Relaxed structures from a DFT study of one N2 molecule in organosilicate glass (SiCOH) with one methyl group to each Si (modelled as Si22C22O33H66)

They can include metastable forms, forms that only their symmetry keeps from distorting, and reference structures, such as a clean host or a free molecule. Many lattices were held, and may come from another functional. Learned potentials proposed many of the starting structures, and made any amorphous part.

A cell of the film with one added N2 (22 C, 66 H, 2 N, 33 O and 22 Si atoms), relaxed in r2SCAN+rVV10:
145
Lattice="12.3945 -0.1529 0.0934 -0.1521 12.0076 0.1371 0.0972 0.1353 11.3159" pbc="T T T"
H 4.952 2.245 0.105
H 5.051 4.012 0.141
H 11.313 10.825 0.338
C 5.459 11.29 0.373
H 1.024 0.873 0.466
H 11.411 2.793 0.543
H 5.087 10.265 0.484
Si 7.307 11.322 0.472
C 5.378 3.098 0.642
H 6.465 3.053 0.559
H 7.926 1.689 0.726
Si 12.302 5.074 0.664
C 5.651 6.806 0.683
H 4.613 6.469 0.798
H 9.632 7.179 0.929
H 2.527 1.619 1.011
C 9.077 8.116 1.034
H 2.285 11.866 0.96
C 1.879 0.746 1.136
C 0.763 8.686 1.105
H 1.223 9.679 1.111
H 9.12 3.587 1.192
H 6.298 6.085 1.192
H 5.739 7.761 1.216
H 5.013 11.903 1.165
O 1.331 4.862 1.268
H 8.299 5.127 1.488
H 12.113 8.646 1.504
H 9.727 8.833 1.544
H 8.225 7.943 1.7
O 11.315 5.612 1.846
H 1.267 8.077 1.863
C 8.815 4.291 1.972
O 7.76 10.886 1.979
Si 4.823 3.162 2.389
H 3.739 8.888 2.402
O 3.298 3.709 2.466
H 8.1 3.793 2.628
Si 2.149 4.821 2.655
H 9.364 1.524 2.777
Si 1.309 0.639 2.883
Si 10.285 4.9 2.894
O 2.819 6.259 2.953
O 4.814 1.688 3.09
O 0.462 1.976 3.236
O 5.807 4.141 3.235
O 0.2 11.357 3.235
O 10.043 10.554 3.265
Si 8.543 11.204 3.356
C 8.778 1.007 3.543
C 3.799 8.854 3.495
H 7.772 1.446 3.561
O 11.03 3.651 3.625
H 11.765 8.057 3.692
H 4.768 9.273 3.783
O 2.577 0.479 3.895
O 1.178 4.431 3.89
H 3.01 9.5 3.892
O 9.909 6.014 4.008
Si 0.051 3.266 4.128
Si 3.644 7.114 4.073
Si 11.411 10.47 4.157
O 5.129 6.468 4.264
Si 3.953 1.178 4.392
H 9.26 1.218 4.503
Si 5.943 5.099 4.533
C 11.89 8.734 4.541
O 7.713 10.474 4.556
O 7.491 5.417 4.783
O 8.316 7.926 4.833
H 0.543 8.846 4.769
H 5.065 11.122 4.909
Si 8.76 6.388 5.091
O 3.543 2.49 5.274
C 4.975 0.003 5.36
H 11.279 8.342 5.359
O 2.864 6.998 5.488
H 5.928 0.462 5.645
Si 7.967 9.292 5.644
O 11.128 11.296 5.551
O 5.377 4.327 5.838
C 12.292 2.684 5.997
H 11.614 1.831 6.097
H 5.629 8.728 6.14
H 0.116 5.991 6.218
H 0.871 2.549 6.312
Si 4.086 3.517 6.415
H 4.305 11.693 6.407
O 9.267 9.683 6.543
H 11.904 3.516 6.59
O 2.907 4.591 6.704
C 6.5 9.055 6.717
H 8.892 0.719 6.841
C 9.359 6.143 6.814
Si 2.473 6.159 6.829
Si 10.338 10.852 6.909
H 9.619 5.094 6.994
H 10.246 6.751 7.015
C 0.666 6.31 7.11
H 3.659 9.695 7.187
H 0.4 7.356 7.308
H 6.235 9.966 7.263
C 9.608 0.272 7.541
H 6.714 8.288 7.467
H 5.4 1.846 7.583
H 8.602 6.433 7.551
H 2.002 9.64 7.816
H 10.288 1.059 7.88
C 4.592 2.522 7.882
O 11.431 10.215 7.932
H 0.327 5.719 7.967
O 3.333 6.785 8.058
C 3.06 9.63 8.1
H 3.76 1.908 8.243
H 6.378 5.763 8.178
H 8.889 11.92 8.546
H 4.962 3.127 8.712
H 3.256 10.523 8.703
Si 3.484 8.091 9.02
C 6.185 5.574 9.24
H 5.214 5.081 9.302
Si 11.355 9.734 9.485
H 6.953 4.887 9.611
O 5.009 8.148 9.561
O 0.206 8.877 9.619
N 2.301 3.777 9.664
O 9.962 8.935 9.708
O 7.602 7.865 9.992
N 2.93 4.554 10.153
Si 6.147 7.155 10.198
H 7.954 1.507 10.3
O 2.515 7.876 10.315
H 0.086 11.826 10.34
H 10.737 11.946 10.343
H 12.335 3.351 10.354
C 11.503 11.205 10.589
H 10.719 3.99 10.674
Si 8.669 8.867 10.691
O 8.027 10.364 10.747
H 5.202 11.798 10.72
O 0.26 6.547 10.813
Si 0.966 8.019 10.771
C 11.678 3.736 11.138
H 9.386 1.047 11.241
C 8.292 1.107 11.262

A cell of the film with one added N2 (22 C, 66 H, 2 N, 33 O and 22 Si atoms), relaxed in r2SCAN+rVV10:
145
Lattice="12.3945 -0.1529 0.0934 -0.1521 12.0076 0.1371 0.0972 0.1353 11.3159" pbc="T T T"
H 4.48 3.735 0.153
H 4.959 2.04 0.305
C 5.488 11.083 0.324
H 11.744 2.736 0.381
H 5.181 10.032 0.374
H 11.367 10.81 0.389
H 6.171 3.326 0.455
Si 0.085 5.224 0.522
Si 7.326 11.25 0.497
H 0.996 0.893 0.606
H 7.654 1.671 0.675
C 5.141 3.048 0.691
H 4.737 6.351 0.836
C 5.779 6.685 0.752
H 2.501 0.007 0.911
H 9.174 3.502 1.023
H 2.443 1.769 1.112
H 9.802 7.207 1.064
C 9.2 8.116 1.148
C 0.923 8.713 1.129
H 1.409 9.693 1.134
H 4.972 11.626 1.125
H 8.462 5.113 1.183
C 1.878 0.841 1.251
O 1.516 4.956 1.26
H 6.404 5.972 1.298
H 5.85 7.649 1.272
H 12.272 8.706 1.513
C 8.864 4.264 1.746
H 9.808 8.87 1.658
O 11.401 5.504 1.759
H 8.347 7.911 1.803
H 1.398 8.095 1.897
O 7.739 10.867 2.03
H 3.966 8.861 2.321
H 8.061 3.854 2.362
Si 4.787 3.172 2.493
O 3.297 3.77 2.739
Si 10.307 4.802 2.748
Si 2.159 4.91 2.742
H 9.182 1.567 2.839
Si 1.371 0.645 3.011
O 2.81 6.345 3.086
O 4.834 1.722 3.232
O 5.865 4.152 3.218
O 10.064 10.657 3.273
O 0.238 11.374 3.298
C 4.007 8.894 3.414
Si 8.528 11.208 3.4
O 0.579 1.967 3.5
O 10.997 3.508 3.459
C 8.652 1.007 3.615
H 11.628 8.078 3.593
H 7.623 1.382 3.668
H 4.989 9.29 3.696
O 1.035 4.549 3.844
H 3.241 9.598 3.757
O 9.916 5.886 3.892
O 2.669 0.392 3.963
Si -0.005 3.324 4.147
Si 3.739 7.212 4.109
Si 11.419 10.485 4.171
O 5.164 6.448 4.316
Si 3.993 1.144 4.519
C 11.846 8.715 4.455
H 9.151 1.235 4.562
Si 5.97 5.068 4.553
H 0.517 8.771 4.6
O 7.769 10.401 4.597
O 7.517 5.373 4.82
O 8.437 7.859 4.784
Si 8.835 6.303 5.03
H 5.277 11.184 5.028
H 11.279 8.318 5.302
O 3.51 2.401 5.443
C 5.063 0.015 5.488
O 2.995 7.293 5.551
Si 8.047 9.187 5.643
O 11.153 11.249 5.603
O 5.373 4.256 5.824
H 5.943 0.555 5.858
C 12.095 2.998 6.042
H 0.165 6.259 6.074
H 5.703 8.614 6.098
H 11.536 2.078 6.238
Si 3.987 3.617 6.41
H 11.522 3.844 6.431
O 2.834 4.758 6.354
H 0.649 3.108 6.49
H 4.367 11.624 6.487
O 9.328 9.581 6.57
C 9.468 6.062 6.741
C 6.577 8.891 6.696
Si 2.494 6.303 6.75
H 8.874 0.606 6.876
H 10.411 6.589 6.911
N 1.717 0.225 7.029
H 9.62 5 6.963
C 0.692 6.518 6.998
Si 10.363 10.778 6.952
H 0.453 7.558 7.247
H 3.851 9.564 7.204
H 6.325 9.774 7.291
H 6.77 8.078 7.402
H 8.751 6.451 7.472
C 9.599 0.178 7.578
N 1.205 0.79 7.839
H 0.314 5.886 7.809
H 10.267 0.98 7.91
H 2.234 9.61 7.922
O 11.467 10.173 7.981
C 4.213 2.997 8.129
O 3.349 6.662 8.09
C 3.302 9.525 8.147
H 5.2 2.549 8.279
H 6.595 5.522 8.313
H 3.456 2.242 8.361
H 8.893 11.822 8.589
H 4.096 3.815 8.845
H 3.587 10.392 8.754
Si 3.633 7.955 9.049
C 6.579 5.387 9.401
Si 11.456 9.725 9.546
H 5.785 4.675 9.629
O 5.163 7.88 9.56
H 7.53 4.931 9.698
O 0.373 8.943 9.656
O 10.109 8.862 9.819
O 7.736 7.822 10.102
H 0.438 3.528 10.225
H 7.902 1.405 10.274
Si 6.338 6.999 10.278
H 11.143 3.894 10.424
O 2.662 7.846 10.355
H 0.082 11.894 10.394
H 10.716 11.897 10.413
C 11.534 11.208 10.643
H 5.24 11.614 10.677
O 0.366 6.595 10.809
Si 1.113 8.045 10.795
Si 8.804 8.828 10.789
O 8.173 10.334 10.812
C 12.047 3.701 11.01
C 8.177 1.087 11.286
H 9.268 1.144 11.374

A cell of the film with one added N2 (22 C, 66 H, 2 N, 33 O and 22 Si atoms), relaxed in r2SCAN+rVV10:
145
Lattice="12.3945 -0.1529 0.0934 -0.1521 12.0076 0.1371 0.0972 0.1353 11.3159" pbc="T T T"
H 4.466 3.766 0.155
H 4.983 2.083 0.314
H 11.454 10.8 0.374
H 1.109 0.754 0.467
H 11.691 2.64 0.466
H 6.161 3.396 0.494
Si -0.003 5.14 0.51
C 5.375 11.105 0.614
Si 7.221 11.272 0.567
C 5.132 3.093 0.706
C 5.707 6.73 0.713
H 5.095 10.048 0.68
H 7.616 1.687 0.767
H 4.672 6.379 0.819
H 9.715 7.231 0.93
H 2.503 1.677 1.032
H 9.094 3.471 1.091
C 9.113 8.137 1.058
C 0.793 8.602 1.105
H 1.276 9.584 1.113
H 2.432 11.913 1.104
C 1.931 0.757 1.187
O 1.449 4.912 1.221
H 8.396 5.094 1.174
H 6.356 6.029 1.248
H 5.773 7.696 1.228
H 12.142 8.59 1.491
H 4.987 11.611 1.506
H 9.73 8.878 1.576
H 8.279 7.907 1.729
C 8.782 4.265 1.777
O 11.341 5.442 1.763
H 1.272 7.983 1.87
O 7.758 10.858 2.048
H 3.753 8.802 2.196
H 7.967 3.888 2.399
Si 4.732 3.192 2.499
O 3.219 3.738 2.721
Si 2.077 4.874 2.71
H 9.266 1.563 2.794
Si 10.213 4.841 2.777
Si 1.273 0.693 2.904
O 2.717 6.312 3.051
O 4.774 1.73 3.218
O 0.354 2.007 3.163
O 0.206 11.377 3.238
O 5.767 4.184 3.267
C 3.862 8.882 3.281
O 10.041 10.614 3.306
Si 8.53 11.228 3.416
H 4.864 9.272 3.487
C 8.71 1.036 3.575
H 7.691 1.442 3.604
O 10.845 3.603 3.629
H 11.679 8.077 3.634
H 3.124 9.609 3.639
O 0.949 4.505 3.803
O 9.815 6.023 3.813
O 2.478 0.616 3.992
Si 3.616 7.231 4.053
Si 12.304 3.122 4.17
Si 11.422 10.487 4.166
O 5.05 6.501 4.309
Si 3.908 1.183 4.501
H 9.198 1.277 4.525
C 11.867 8.73 4.489
Si 5.891 5.146 4.568
O 7.728 10.5 4.634
H 0.53 8.796 4.673
O 7.437 5.494 4.775
O 8.403 7.966 4.825
H 4.911 11.046 4.755
Si 8.771 6.397 4.999
H 11.274 8.346 5.325
C 4.724 11.868 5.449
O 3.603 2.416 5.518
O 2.845 7.363 5.479
H 5.853 0.233 5.635
O 11.182 11.283 5.583
Si 8.013 9.292 5.685
C 12.251 2.685 5.948
O 5.347 4.371 5.888
H 0.036 6.218 6.047
H 11.52 1.888 6.108
H 5.683 8.675 6.109
H 0.837 2.469 6.176
O 2.766 4.814 6.206
H 4.194 11.471 6.319
Si 3.947 3.715 6.424
H 11.985 3.545 6.571
O 9.293 9.709 6.599
C 9.435 6.06 6.681
Si 2.385 6.333 6.664
C 6.543 8.954 6.726
H 9.754 5.017 6.782
H 9.061 0.82 6.928
H 10.284 6.704 6.926
Si 10.397 10.855 6.949
C 0.583 6.492 6.955
H 0.319 7.523 7.214
H 3.788 9.635 7.273
H 6.265 9.808 7.348
H 8.663 6.247 7.436
H 6.751 8.122 7.407
C 9.751 0.307 7.605
H 0.249 5.851 7.778
H 2.097 9.552 7.793
H 10.493 1.033 7.953
O 3.252 6.675 8.002
O 11.484 10.192 7.961
C 3.135 9.525 8.142
C 4.022 3.235 8.198
N 6.453 0.342 8.259
H 6.445 5.55 8.271
H 3.293 2.441 8.394
H 5.007 2.872 8.496
N 5.396 0.247 8.589
H 9.018 11.981 8.609
H 3.769 4.094 8.827
H 3.287 10.382 8.805
Si 3.495 7.942 9.008
C 6.481 5.43 9.36
O 5.024 7.897 9.526
Si 11.386 9.734 9.52
H 5.719 4.699 9.632
H 7.458 5.008 9.623
O 0.219 8.852 9.648
O 9.962 8.991 9.744
O 7.615 7.881 10.026
Si 6.229 7.043 10.229
H 0.332 3.403 10.263
O 2.524 7.762 10.305
H 0.074 11.893 10.31
H 7.751 1.451 10.353
H 11.029 3.741 10.497
H 10.708 11.895 10.464
C 11.541 11.204 10.627
Si 8.67 8.892 10.726
O 0.244 6.49 10.765
Si 0.978 7.948 10.764
O 7.978 10.37 10.806
C 11.955 3.584 11.06
H 4.965 11.657 11.056
C 8.072 1.105 11.34
H 9.169 1.127 11.362

A cell of the film (22 C, 66 H, 33 O and 22 Si atoms), relaxed in r2SCAN+rVV10:
143
Lattice="12.3945 -0.1529 0.0934 -0.1521 12.0076 0.1371 0.0972 0.1353 11.3159" pbc="T T T"
H 4.523 3.748 0.109
H 4.994 2.05 0.256
H 11.296 10.895 0.346
H 11.83 2.747 0.355
H 5.035 10.067 0.446
C 5.369 11.108 0.376
H 1.127 0.697 0.479
H 6.202 3.332 0.452
Si 0.079 5.259 0.499
Si 7.214 11.227 0.491
H 7.6 1.642 0.674
C 5.166 3.052 0.658
C 5.703 6.731 0.743
H 4.655 6.428 0.863
H 2.544 1.594 1.032
H 9.203 3.46 1.041
H 9.77 7.212 0.968
H 8.458 5.063 1.135
C 9.142 8.103 1.074
H 2.436 11.831 1.112
C 1.953 0.687 1.196
O 1.509 5.021 1.245
H 6.33 5.978 1.232
C 0.747 8.76 1.151
H 1.176 9.766 1.175
H 4.9 11.675 1.188
H 5.83 7.671 1.293
H 12.088 8.687 1.532
H 9.732 8.867 1.588
C 8.869 4.241 1.733
O 11.39 5.51 1.74
H 8.305 7.859 1.737
H 1.254 8.158 1.913
O 7.665 10.83 2.01
H 8.066 3.836 2.352
H 3.92 8.891 2.41
Si 4.771 3.163 2.452
O 3.314 3.833 2.673
Si 10.284 4.846 2.739
Si 2.152 4.942 2.724
H 9.163 1.526 2.771
Si 1.301 0.65 2.917
O 2.767 6.381 3.112
O 4.715 1.697 3.165
O 0.497 2.031 3.192
O 5.881 4.07 3.224
O 0.133 11.413 3.241
O 9.98 10.603 3.265
Si 8.454 11.186 3.375
C 4.003 8.888 3.502
C 8.618 0.992 3.555
H 7.598 1.394 3.597
O 10.957 3.609 3.558
H 11.613 8.086 3.648
O 1.055 4.527 3.836
O 9.856 5.999 3.798
H 4.997 9.269 3.759
H 3.254 9.584 3.894
O 2.512 0.469 3.996
Si 0.001 3.299 4.074
Si 3.743 7.184 4.143
Si 11.351 10.502 4.15
O 5.162 6.392 4.261
Si 3.885 1.185 4.485
H 9.118 1.228 4.5
Si 5.978 5.026 4.532
C 11.831 8.754 4.484
H 0.508 8.839 4.614
O 7.675 10.419 4.587
O 7.523 5.349 4.792
O 8.328 7.874 4.797
Si 8.803 6.334 4.988
H 5.158 11.219 4.978
O 3.464 2.482 5.384
H 11.287 8.373 5.353
C 4.943 0.04 5.451
O 3.053 7.206 5.612
Si 7.969 9.216 5.644
O 11.075 11.3 5.561
H 5.823 0.571 5.833
O 5.391 4.244 5.826
C 12.256 2.724 5.946
H 11.53 1.915 6.075
H 0.211 6.173 6.093
H 0.829 2.532 6.232
H 5.644 8.609 6.182
Si 4.039 3.571 6.449
H 4.246 11.633 6.44
H 11.94 3.583 6.544
O 9.273 9.615 6.533
O 2.914 4.727 6.608
C 9.51 6.06 6.665
C 6.526 8.939 6.739
H 8.77 0.629 6.815
H 9.849 5.025 6.782
Si 2.525 6.288 6.855
H 10.355 6.722 6.87
Si 10.29 10.829 6.912
C 0.707 6.474 7.022
H 0.444 7.519 7.222
H 3.737 9.646 7.194
H 6.264 9.843 7.299
H 8.755 6.255 7.435
C 9.498 0.218 7.524
H 6.767 8.168 7.478
H 0.312 5.873 7.847
H 10.147 1.034 7.858
H 2.119 9.731 7.912
O 11.398 10.242 7.948
H 4.281 1.644 7.952
C 4.409 2.727 8.053
C 3.188 9.652 8.138
H 6.347 5.695 8.231
O 3.304 6.786 8.193
H 5.433 2.919 8.383
H 8.789 11.856 8.531
H 3.48 10.544 8.705
H 3.735 3.068 8.844
Si 3.542 8.123 9.1
C 6.179 5.509 9.298
H 5.208 5.017 9.389
Si 11.344 9.782 9.509
H 6.952 4.814 9.647
O 5.072 8.112 9.631
O 9.986 8.925 9.742
O 0.248 8.995 9.66
O 7.66 7.772 10.051
H 0.461 3.593 10.176
H 7.796 1.38 10.268
Si 6.19 7.09 10.257
H 11.149 3.885 10.428
O 2.572 8.025 10.406
H 12.308 11.85 10.379
H 10.541 11.922 10.39
C 11.4 11.276 10.594
Si 8.699 8.819 10.731
H 5.099 11.639 10.738
O 0.336 6.637 10.79
Si 1.004 8.126 10.809
O 8.004 10.295 10.784
C 12.077 3.725 10.986
C 8.091 1.053 11.271
H 9.185 1.091 11.334

A cell of the film (22 C, 66 H, 33 O and 22 Si atoms), relaxed in r2SCAN+rVV10:
143
Lattice="12.3945 -0.1529 0.0934 -0.1521 12.0076 0.1371 0.0972 0.1353 11.3159" pbc="T T T"
H 4.575 3.782 0.136
H 5.013 2.073 0.268
H 11.362 10.89 0.317
C 5.405 11.109 0.318
H 11.795 2.741 0.36
H 5.07 10.067 0.374
H 1.121 0.723 0.475
H 6.241 3.332 0.499
Si 0.048 5.25 0.51
Si 7.247 11.226 0.477
H 7.634 1.64 0.665
C 5.197 3.068 0.685
C 5.749 6.692 0.741
H 4.703 6.379 0.856
H 2.529 1.625 1.042
H 9.792 7.203 0.985
H 9.18 3.433 1.062
H 8.449 5.042 1.141
C 9.172 8.1 1.084
C 0.817 8.757 1.13
H 1.286 9.745 1.134
H 4.917 11.67 1.124
H 2.437 11.863 1.099
C 1.946 0.711 1.193
O 1.485 5.009 1.24
H 6.379 5.953 1.246
H 5.861 7.641 1.28
H 12.165 8.731 1.515
H 9.769 8.862 1.594
C 8.848 4.22 1.747
H 8.332 7.869 1.748
O 11.366 5.492 1.761
H 1.305 8.147 1.898
O 7.659 10.827 2.006
H 3.965 8.86 2.348
H 8.037 3.827 2.365
Si 4.764 3.162 2.472
O 3.294 3.817 2.659
Si 2.136 4.931 2.716
H 9.155 1.528 2.778
Si 10.26 4.826 2.758
Si 1.292 0.644 2.912
O 2.759 6.368 3.099
O 4.706 1.687 3.168
O 0.474 2.013 3.208
O 0.135 11.394 3.215
O 5.846 4.071 3.279
O 9.975 10.609 3.254
C 4.008 8.884 3.441
Si 8.448 11.185 3.372
C 8.605 0.99 3.556
H 7.584 1.389 3.593
O 10.937 3.592 3.578
H 11.597 8.075 3.589
H 4.992 9.27 3.727
O 1.036 4.518 3.825
O 9.814 5.971 3.816
H 3.245 9.59 3.789
O 2.501 0.458 3.993
Si 3.718 7.2 4.122
Si 11.352 10.487 4.127
Si 12.383 3.137 4.176
O 5.127 6.4 4.299
C 11.815 8.731 4.436
Si 3.868 1.183 4.486
H 9.098 1.225 4.506
Si 5.938 5.032 4.583
H 0.489 8.805 4.573
O 7.675 10.415 4.586
O 8.307 7.867 4.797
O 7.483 5.349 4.851
Si 8.774 6.326 5.011
H 5.093 11.193 5.051
H 11.261 8.342 5.296
O 3.435 2.491 5.361
C 4.916 0.057 5.484
O 11.1 11.273 5.548
O 2.994 7.279 5.573
Si 7.969 9.214 5.644
H 5.818 0.583 5.818
O 5.336 4.261 5.879
C 12.254 2.728 5.959
H 11.5 1.948 6.1
H 0.153 6.25 6.107
H 0.818 2.501 6.234
H 5.649 8.618 6.197
Si 3.941 3.609 6.429
O 2.814 4.773 6.478
O 9.287 9.601 6.52
H 4.225 11.715 6.508
H 11.979 3.602 6.556
C 9.498 6.077 6.683
H 8.816 0.615 6.825
H 9.844 5.045 6.813
Si 2.479 6.333 6.802
C 6.533 8.953 6.75
H 10.341 6.747 6.872
Si 10.319 10.801 6.901
C 0.672 6.552 7.023
H 0.426 7.601 7.221
H 3.792 9.648 7.235
H 6.273 9.862 7.302
C 9.542 0.193 7.528
H 8.749 6.277 7.458
H 6.774 8.188 7.495
H 10.198 1.001 7.866
H 0.288 5.959 7.859
H 2.166 9.708 7.936
O 11.426 10.196 7.927
C 4.162 2.805 8.075
O 3.322 6.753 8.129
H 3.473 1.958 8.163
H 5.181 2.428 8.21
H 6.47 5.652 8.235
C 3.231 9.62 8.172
H 8.833 11.828 8.534
H 3.516 10.492 8.773
H 3.945 3.494 8.896
Si 3.57 8.056 9.084
C 6.325 5.459 9.304
H 5.394 4.897 9.403
Si 11.387 9.758 9.495
H 7.146 4.82 9.648
O 5.097 8.016 9.617
O 0.295 8.976 9.646
O 10.032 8.903 9.752
O 7.693 7.777 10.057
H 0.414 3.593 10.176
H -0.031 11.986 10.244
H 7.869 1.379 10.262
Si 6.248 7.042 10.256
H 11.103 3.884 10.443
O 2.589 7.924 10.379
H 10.597 11.911 10.364
C 11.456 11.264 10.563
Si 8.74 8.814 10.737
H 5.158 11.648 10.675
O 0.301 6.633 10.806
Si 1.031 8.092 10.798
O 8.061 10.297 10.782
C 12.036 3.721 10.993
C 8.139 1.05 11.272
H 9.231 1.081 11.359

A cell of the film with one added N2 (22 C, 66 H, 2 N, 33 O and 22 Si atoms), relaxed in r2SCAN+rVV10:
145
Lattice="11.8319 -0.1017 0.5703 -0.1065 12.2159 -0.0664 0.5727 -0.072 11.2829" pbc="T T T"
H 1.584 7.695 0.248
H 5.96 5.298 0.278
Si 1.66 0.943 0.417
H 2.544 6.22 0.495
O 5.124 1.816 0.655
H 8.269 4.07 0.789
O 1.288 11.614 0.791
H 11.145 1.463 0.936
O 11.492 5.104 0.93
H 4.699 6.372 0.89
C 1.855 6.923 0.973
C 5.325 5.512 1.144
Si 7.264 11.215 1.116
H 4.672 4.651 1.324
O 7.186 9.604 1.32
H 9.708 11.442 1.346
Si 0.378 6.018 1.584
Si 8.161 8.341 1.618
H 8.975 0.765 1.713
O 2.055 1.819 1.733
H 3.314 9.542 1.707
H 2.387 7.392 1.804
O 0.056 9.5 1.754
C 8.826 11.9 1.805
O 5.961 11.897 1.851
Si 5.576 1.22 2.09
Si 1.15 10.655 2.101
O 7.305 7.169 2.293
H 9.791 3.135 2.575
Si 6.341 5.91 2.622
O 9.319 8.832 2.639
C 2.807 10 2.563
O 6.788 2.094 2.672
O 0.834 4.936 2.708
O 11.124 6.921 2.826
H 3.446 10.82 2.915
H 8.881 11.712 2.883
O 4.287 1.286 3.083
Si 2.826 1.999 3.136
O 7.286 4.674 3.066
Si 10.817 8.482 3.158
O 0.517 11.512 3.341
H 2.75 9.264 3.373
O 2.987 3.576 3.463
C 9.386 2.899 3.565
Si 7.558 3.175 3.636
H 6.013 9.857 3.646
H 9.66 1.868 3.806
Si 1.906 4.731 3.906
O 5.415 6.302 3.895
O 2.769 6.098 4.121
O 1.96 1.356 4.333
H 9.89 3.563 4.278
H 7.051 8.664 4.435
C 6.438 9.553 4.607
Si 1.03 0.088 4.764
Si 4.155 6.498 4.89
C 10.927 8.803 4.966
H 7.093 10.358 4.957
H 0.341 3.376 5.194
H 10.39 9.721 5.228
C 6.857 2.983 5.34
H 5.766 3.069 5.305
O 4.063 8.077 5.268
H 11.967 8.929 5.281
C 0.979 4.234 5.42
H 10.495 7.98 5.54
H 10.714 1.195 5.622
O 1.796 11.354 5.681
H 4.158 1.323 5.816
H 7.095 1.996 5.753
H 0.34 5.052 5.767
Si 5.099 9.219 5.814
H 7.236 3.741 6.033
O 4.274 10.574 6.096
C 11.361 0.557 6.229
H 1.646 3.947 6.239
H 4.258 4.401 6.195
H 8.314 7.622 6.248
C 4.346 5.471 6.412
H 9.112 6.043 6.359
H 7.348 6.158 6.397
H 10.666 11.916 6.507
C 8.271 6.641 6.73
N 1.4 7.345 6.727
Si 3.078 11.495 6.704
C 3.82 1.017 6.809
H 5.314 5.631 6.897
H 11.658 1.13 7.115
H 3.569 5.729 7.137
N 0.822 8.217 7.104
H 7.166 11.621 7.081
H 3.062 1.732 7.151
O 5.736 8.68 7.21
H 9.687 3.385 7.332
H 4.676 1.07 7.489
H 8.417 10.618 7.837
H 8.6 0.168 8.038
H 8.291 2.544 8.025
C 7.816 11.527 7.958
H 1.636 5.263 8.13
C 9.297 2.917 8.243
H 2.172 9.877 8.336
C 2.571 10.894 8.375
H 9.933 2.055 8.472
Si 8.355 6.819 8.565
H 4.463 3.115 8.66
Si 5.806 8.565 8.826
H 1.785 11.534 8.792
O 9.741 7.593 8.932
H 3.397 8.065 9.131
H 3.41 10.913 9.077
C 1.729 5.051 9.198
O 7.131 7.695 9.167
H 1.93 3.98 9.304
O 8.312 5.366 9.299
H 11.546 9.972 9.323
H 4.431 6.64 9.373
H 5.981 3.548 9.46
C 4.349 7.718 9.543
O 5.933 10.046 9.486
Si 6.795 11.424 9.487
O 5.861 0.457 9.62
C 4.968 3.165 9.628
H 2.593 5.599 9.579
Si 9.275 4.093 9.671
O 10.799 4.632 9.899
H 4.442 3.898 10.248
Si 10.477 8.021 10.323
C 11.008 9.778 10.255
H 10.136 10.441 10.283
Si 5.001 1.534 10.48
O 11.764 7.036 10.521
H 12.255 0.889 10.608
Si 12.004 5.421 10.624
H 4.325 7.886 10.622
O 3.498 0.937 10.678
H 0.831 2.606 10.663
O 7.75 11.47 10.804
C 0.711 1.554 10.932
H 11.671 10.032 11.09
H 7.67 2.982 11.223
C 8.714 3.304 11.235
H 9.332 2.421 11.437
O 9.419 7.739 11.535
